Relaxed surfaces of In2TeO5 (Pnma)

Miller indices refer to the conventional cell with roughly a = 7.5 Å, b = 3.6 Å, c = 15.3 Å. A slab's termination, or an adsorbate's site, needn't be the most stable one. Unless it was free, the lattice is the bulk crystal's, which may come from another functional.

A (012) slab (32 In, 80 O and 16 Te atoms), relaxed in r2SCAN with the first 54 atoms held:
128
Lattice="7.2732 0 0 0 16.8501 0 0 0 28.5453" pbc="T T F"
In 6.716 0.83 11.572
Te 2.941 0.941 11.627
O 2.562 5.002 11.552
O 5.661 5.295 11.697
O 3.177 13.718 11.696
In 1.289 14.615 12.14
O 1.076 2.058 12.18
O 4.713 10.515 12.196
In 4.925 14.808 12.236
O 2.024 7.279 12.679
Te 6.578 11.632 12.749
O 6.813 15.705 12.68
O 6.199 7.571 12.824
In 3.079 11.743 12.804
O 3.011 16.349 12.999
O 4.262 3.819 13.052
In 4.194 8.426 13.247
O 1.075 12.598 13.227
Te 0.695 8.536 13.302
O 0.46 4.464 13.371
O 5.249 12.89 13.372
In 2.348 5.36 13.815
O 6.197 1.261 13.871
In 5.985 5.554 13.911
O 2.56 9.653 13.855
Te 4.332 2.378 14.424
O 4.096 6.45 14.355
O 1.612 14.874 14.354
In 0.557 2.488 14.479
O 4.711 15.166 14.499
O 0.625 7.095 14.674
O 6.648 11.415 14.727
O 2.562 3.343 14.902
In 6.716 16.021 14.923
O 5.661 3.635 15.047
O 3.177 12.059 15.047
Te 2.941 16.132 14.977
O 1.076 0.399 15.53
O 4.713 8.856 15.546
In 1.289 12.956 15.491
In 4.925 13.149 15.586
O 2.024 5.619 16.03
O 6.813 14.046 16.03
Te 6.578 9.973 16.1
O 6.199 5.912 16.174
In 3.079 10.083 16.154
O 3.011 14.69 16.349
O 4.262 2.16 16.403
In 4.194 6.767 16.598
O 1.075 10.938 16.578
O 0.46 2.804 16.722
Te 0.695 6.877 16.652
O 5.249 11.231 16.722
In 2.348 3.701 17.166
O 6.486 5.665 6.896
O 1.695 0.598 7.48
Te 4.623 5.569 7.509
O 4.573 1.058 7.813
Te 2.867 1.996 7.848
O 4.739 3.706 7.931
O 6.62 14.935 8.025
In 0.7 5.445 8.219
O 2.678 5.816 8.51
O 3.119 15.065 8.605
In 6.161 2.337 8.745
In 1.143 15.932 8.806
O 4.602 12.003 8.933
In 4.972 16.056 8.897
O 0.564 3.521 9.038
O 2.034 8.713 8.953
Te 6.54 13.168 9.121
O 5.112 6.09 9.216
O 6.754 0.441 9.441
O 6.22 9.153 9.46
Te 0.872 10.009 9.639
In 3.088 13.238 9.642
O 2.883 1.943 9.723
O 0.956 14.013 9.984
In 4.452 10.197 10.095
O 0.495 6.167 10.214
O 5.387 14.288 10.17
In 2.418 7.053 10.387
O 2.496 11.143 10.54
In 6.061 7.335 10.633
O 6.626 12.082 10.788
O 5.966 2.745 10.906
O 1.678 16.555 10.883
O 4.094 8.15 11.02
O 4.592 16.734 11.015
Te 4.316 4.09 11.14
In 0.534 4.069 11.219
O 0.806 8.964 11.228
O 2.473 8.068 16.857
In 5.915 3.775 17.21
O 6.19 16.41 17.194
O 4.106 4.8 17.556
O 1.689 13.174 17.642
O 4.73 13.549 17.804
In 0.502 0.752 17.942
O 6.42 9.275 18.005
In 6.793 14.375 18.114
Te 4.179 0.783 18.206
O 2.506 1.828 18.203
O 3.176 10.275 18.373
O 5.608 2.023 18.498
Te 2.946 14.379 18.454
O 1.154 15.579 18.598
O 1.075 6.746 18.72
O 4.515 7.293 18.754
In 1.41 11.471 18.921
In 4.851 11.638 18.957
In 2.664 8.259 19.121
O 6.82 12.462 19.146
O 2.032 4.32 19.22
O 6.411 4.631 19.257
In 4.261 5.305 19.677
O 3.064 12.741 19.701
Te 6.477 8.728 19.792
O 1.005 9.518 19.92
O 0.519 1.46 19.981
O 3.874 0.787 20.098
In 2.409 2.404 20.417
In 6.272 2.785 20.447
Te 0.976 5.459 20.386
O 5.387 10.099 20.378
O 2.727 6.408 20.707
O 4.319 3.509 20.808
O 0.905 3.729 21.42
